Relaxed structures from a DFT study of SiClF3 adsorbed on Ru/Si-terminated CsCl-type RuSi(110)

They can include metastable forms and reference structures, such as a clean host or a free molecule. Learned potentials proposed many of the starting structures, and made any amorphous part.

A slab (ClF3Ru32Si33), relaxed in rev-vdW-DF2 with the first 32 atoms held:
69
Lattice="10.1525 0 0 -3.3842 9.5719 0 0 0 25" pbc="T T F"
Ru 0.846 1.196 6
Si 3.384 1.196 6
Ru 5.922 1.196 6
Si 8.46 1.196 6
Si 0 3.59 6
Ru 2.538 3.59 6
Si 5.076 3.59 6
Ru 7.614 3.59 6
Ru -0.846 5.982 6
Si 1.692 5.982 6
Ru 4.23 5.982 6
Si 6.768 5.982 6
Si -1.692 8.375 6
Ru 0.846 8.375 6
Si 3.384 8.375 6
Ru 5.922 8.375 6
Si 0 0 8.072
Ru 2.538 0 8.072
Si 5.076 0 8.072
Ru 7.614 0 8.072
Ru -0.846 2.393 8.072
Si 1.692 2.393 8.072
Ru 4.23 2.393 8.072
Si 6.768 2.393 8.072
Si -1.692 4.786 8.072
Ru 0.846 4.786 8.072
Si 3.384 4.786 8.072
Ru 5.922 4.786 8.072
Ru -2.538 7.179 8.072
Si 0 7.179 8.072
Ru 2.538 7.179 8.072
Si 5.076 7.179 8.072
Ru 0.846 1.196 10.091
Ru 5.922 1.196 10.091
Ru 2.538 3.589 10.09
Ru 7.615 3.59 10.091
Ru -0.847 5.983 10.091
Ru 4.23 5.983 10.09
Ru 0.845 8.376 10.091
Ru 5.923 8.375 10.091
Si 3.385 1.197 10.183
Si 8.46 1.197 10.184
Si 0 3.59 10.183
Si 5.076 3.589 10.183
Si 1.693 5.982 10.183
Si 6.768 5.982 10.182
Si -1.693 8.376 10.183
Si 3.384 8.376 10.183
Ru 2.539 0 12.127
Ru -0.846 2.393 12.127
Ru 4.231 2.393 12.126
Ru 0.845 4.785 12.126
Ru 5.922 4.785 12.126
Ru -2.539 7.178 12.126
Ru 2.538 7.18 12.126
Ru 4.23 9.571 12.127
Si 5.077 0 12.275
Si 10.151 0.002 12.264
Si 1.693 2.395 12.272
Si 6.769 2.392 12.273
Si -1.692 4.785 12.275
Si 3.384 4.786 12.274
Si 0.001 7.178 12.262
Si 5.074 7.176 12.271
F 7.354 7.538 15.523
F -1.214 9.563 15.558
F -0.262 7.182 15.725
Si -1.465 8.116 16.143
Cl -1.616 8.197 18.149

A slab (ClF3Ru32Si33), relaxed in rev-vdW-DF2 with the first 32 atoms held:
69
Lattice="10.1525 0 0 -3.3842 9.5719 0 0 0 25" pbc="T T F"
Ru 0.846 1.196 6
Si 3.384 1.196 6
Ru 5.922 1.196 6
Si 8.46 1.196 6
Si 0 3.59 6
Ru 2.538 3.59 6
Si 5.076 3.59 6
Ru 7.614 3.59 6
Ru -0.846 5.982 6
Si 1.692 5.982 6
Ru 4.23 5.982 6
Si 6.768 5.982 6
Si -1.692 8.375 6
Ru 0.846 8.375 6
Si 3.384 8.375 6
Ru 5.922 8.375 6
Si 0 0 8.072
Ru 2.538 0 8.072
Si 5.076 0 8.072
Ru 7.614 0 8.072
Ru -0.846 2.393 8.072
Si 1.692 2.393 8.072
Ru 4.23 2.393 8.072
Si 6.768 2.393 8.072
Si -1.692 4.786 8.072
Ru 0.846 4.786 8.072
Si 3.384 4.786 8.072
Ru 5.922 4.786 8.072
Ru -2.538 7.179 8.072
Si 0 7.179 8.072
Ru 2.538 7.179 8.072
Si 5.076 7.179 8.072
Ru 0.846 1.197 10.091
Ru 5.918 1.199 10.094
Ru 2.542 3.586 10.094
Ru 7.615 3.588 10.09
Ru -0.845 5.982 10.09
Ru 4.229 5.983 10.09
Ru 0.847 8.376 10.091
Ru 5.921 8.376 10.09
Si 3.384 1.197 10.185
Si 8.461 1.196 10.184
Si 0 3.59 10.184
Si 5.076 3.589 10.184
Si 1.692 5.983 10.184
Si 6.769 5.984 10.18
Si -1.692 8.375 10.181
Si 3.385 8.375 10.184
Ru 7.613 0.001 12.126
Ru -0.846 2.394 12.127
Ru 4.231 2.394 12.137
Ru 0.848 4.785 12.126
Ru 5.925 4.79 12.122
Ru -2.538 7.179 12.124
Ru 2.539 7.179 12.127
Ru -0.848 9.569 12.125
Si 1.687 2.389 12.264
Si 6.775 2.398 12.262
Si -1.689 4.788 12.278
Si 3.386 4.794 12.261
Si -0.001 7.176 12.276
Si 5.077 7.183 12.278
Si 1.69 9.565 12.264
Si 6.766 9.57 12.276
Cl 4.14 2.268 15.633
F 6.723 3.723 15.69
F 4.617 5.195 15.685
Si 5.243 3.851 16.227
F 5.287 3.92 17.802

A slab (ClF3Ru32Si33), relaxed in rev-vdW-DF2 with the first 32 atoms held:
69
Lattice="10.1525 0 0 -3.3842 9.5719 0 0 0 25" pbc="T T F"
Ru 0.846 1.196 6
Si 3.384 1.196 6
Ru 5.922 1.196 6
Si 8.46 1.196 6
Si 0 3.59 6
Ru 2.538 3.59 6
Si 5.076 3.59 6
Ru 7.614 3.59 6
Ru -0.846 5.982 6
Si 1.692 5.982 6
Ru 4.23 5.982 6
Si 6.768 5.982 6
Si -1.692 8.375 6
Ru 0.846 8.375 6
Si 3.384 8.375 6
Ru 5.922 8.375 6
Si 0 0 8.072
Ru 2.538 0 8.072
Si 5.076 0 8.072
Ru 7.614 0 8.072
Ru -0.846 2.393 8.072
Si 1.692 2.393 8.072
Ru 4.23 2.393 8.072
Si 6.768 2.393 8.072
Si -1.692 4.786 8.072
Ru 0.846 4.786 8.072
Si 3.384 4.786 8.072
Ru 5.922 4.786 8.072
Ru -2.538 7.179 8.072
Si 0 7.179 8.072
Ru 2.538 7.179 8.072
Si 5.076 7.179 8.072
Ru 0.842 1.2 10.094
Ru 5.922 1.198 10.091
Ru 2.538 3.589 10.09
Ru 7.619 3.587 10.094
Ru -0.848 5.983 10.091
Ru 4.231 5.982 10.09
Ru 0.845 8.376 10.09
Ru 5.923 8.376 10.09
Si 3.385 1.196 10.183
Si 8.461 1.196 10.185
Si 0 3.59 10.185
Si 5.075 3.59 10.183
Si 1.692 5.983 10.181
Si 6.768 5.983 10.184
Si -1.692 8.375 10.184
Si 3.383 8.374 10.18
Ru 2.537 0.001 12.126
Ru -0.847 2.393 12.137
Ru 4.229 2.393 12.126
Ru 0.848 4.79 12.125
Ru 5.925 4.784 12.126
Ru 2.538 7.178 12.124
Ru 7.613 7.18 12.127
Ru 4.227 9.568 12.124
Si 1.697 2.398 12.265
Si 6.761 2.388 12.257
Si -1.69 4.795 12.264
Si 3.386 4.788 12.276
Si 0 7.182 12.276
Si 5.074 7.174 12.275
Si 1.69 9.57 12.278
Si 6.768 9.567 12.263
Cl -0.812 2.58 15.632
F 4.917 9.374 15.613
F 6.525 1.654 15.711
Si 7.961 1.225 16.208
F 7.932 1.114 17.781

A slab (ClF3Ru32Si33), relaxed in rev-vdW-DF2 with the first 32 atoms held:
69
Lattice="10.1525 0 0 -3.3842 9.5719 0 0 0 25" pbc="T T F"
Ru 0.846 1.196 6
Si 3.384 1.196 6
Ru 5.922 1.196 6
Si 8.46 1.196 6
Si 0 3.59 6
Ru 2.538 3.59 6
Si 5.076 3.59 6
Ru 7.614 3.59 6
Ru -0.846 5.982 6
Si 1.692 5.982 6
Ru 4.23 5.982 6
Si 6.768 5.982 6
Si -1.692 8.375 6
Ru 0.846 8.375 6
Si 3.384 8.375 6
Ru 5.922 8.375 6
Si 0 0 8.072
Ru 2.538 0 8.072
Si 5.076 0 8.072
Ru 7.614 0 8.072
Ru -0.846 2.393 8.072
Si 1.692 2.393 8.072
Ru 4.23 2.393 8.072
Si 6.768 2.393 8.072
Si -1.692 4.786 8.072
Ru 0.846 4.786 8.072
Si 3.384 4.786 8.072
Ru 5.922 4.786 8.072
Ru -2.538 7.179 8.072
Si 0 7.179 8.072
Ru 2.538 7.179 8.072
Si 5.076 7.179 8.072
Ru 0.842 1.199 10.094
Ru 5.922 1.197 10.091
Ru 2.539 3.588 10.09
Ru 7.619 3.586 10.094
Ru -0.847 5.982 10.09
Ru 4.231 5.981 10.09
Ru 0.845 8.376 10.09
Ru 5.923 8.375 10.09
Si 3.385 1.196 10.184
Si 8.46 1.197 10.185
Si 0 3.589 10.185
Si 5.076 3.59 10.184
Si 1.693 5.984 10.18
Si 6.768 5.983 10.184
Si -1.691 8.375 10.183
Si 3.384 8.375 10.181
Ru 2.536 0 12.126
Ru -0.846 2.394 12.137
Ru 4.23 2.394 12.127
Ru 0.849 4.79 12.123
Ru 5.925 4.784 12.126
Ru -2.538 7.179 12.127
Ru 2.538 7.178 12.124
Ru 4.227 9.568 12.125
Si 1.698 2.396 12.261
Si 6.763 2.389 12.265
Si -1.69 4.793 12.261
Si 3.388 4.789 12.276
Si 0.001 7.181 12.278
Si 5.075 7.176 12.276
Si 1.689 9.57 12.276
Si 6.766 9.564 12.263
Cl 9.255 2.217 15.629
F 1.484 3.985 15.642
F -0.791 5.178 15.716
Si 0.015 3.917 16.22
F 0.095 3.971 17.794

A slab (ClF3Ru32Si33), relaxed in rev-vdW-DF2 with the first 32 atoms held:
69
Lattice="10.1525 0 0 -3.3842 9.5719 0 0 0 25" pbc="T T F"
Ru 0.846 1.196 6
Si 3.384 1.196 6
Ru 5.922 1.196 6
Si 8.46 1.196 6
Si 0 3.59 6
Ru 2.538 3.59 6
Si 5.076 3.59 6
Ru 7.614 3.59 6
Ru -0.846 5.982 6
Si 1.692 5.982 6
Ru 4.23 5.982 6
Si 6.768 5.982 6
Si -1.692 8.375 6
Ru 0.846 8.375 6
Si 3.384 8.375 6
Ru 5.922 8.375 6
Si 0 0 8.072
Ru 2.538 0 8.072
Si 5.076 0 8.072
Ru 7.614 0 8.072
Ru -0.846 2.393 8.072
Si 1.692 2.393 8.072
Ru 4.23 2.393 8.072
Si 6.768 2.393 8.072
Si -1.692 4.786 8.072
Ru 0.846 4.786 8.072
Si 3.384 4.786 8.072
Ru 5.922 4.786 8.072
Ru -2.538 7.179 8.072
Si 0 7.179 8.072
Ru 2.538 7.179 8.072
Si 5.076 7.179 8.072
Ru 0.846 1.197 10.09
Ru 5.922 1.197 10.091
Ru 2.538 3.59 10.091
Ru 7.614 3.59 10.091
Ru -0.845 5.982 10.091
Ru 4.23 5.982 10.091
Ru 0.847 8.375 10.091
Ru 5.922 8.375 10.09
Si 3.385 1.197 10.183
Si 8.46 1.197 10.183
Si 0 3.589 10.183
Si 5.077 3.589 10.184
Si 1.693 5.982 10.183
Si 6.769 5.982 10.183
Si -1.693 8.376 10.183
Si 3.384 8.376 10.182
Ru 2.539 0.001 12.125
Ru 7.615 0.001 12.126
Ru -0.847 2.393 12.126
Ru 4.229 2.392 12.127
Ru 0.845 4.786 12.127
Ru 5.923 4.787 12.127
Ru -2.538 7.178 12.126
Ru 2.539 7.18 12.126
Si 0 0 12.274
Si 5.076 0 12.277
Si 1.69 2.39 12.272
Si 6.767 2.394 12.273
Si -1.693 4.786 12.276
Si 3.386 4.785 12.264
Si 0 7.18 12.26
Si 5.079 7.182 12.272
F 1.225 4.745 15.555
F 2.801 6.774 15.564
Cl -0.062 7.369 16.049
Si 1.52 6.14 16.238
F 1.839 5.885 17.762
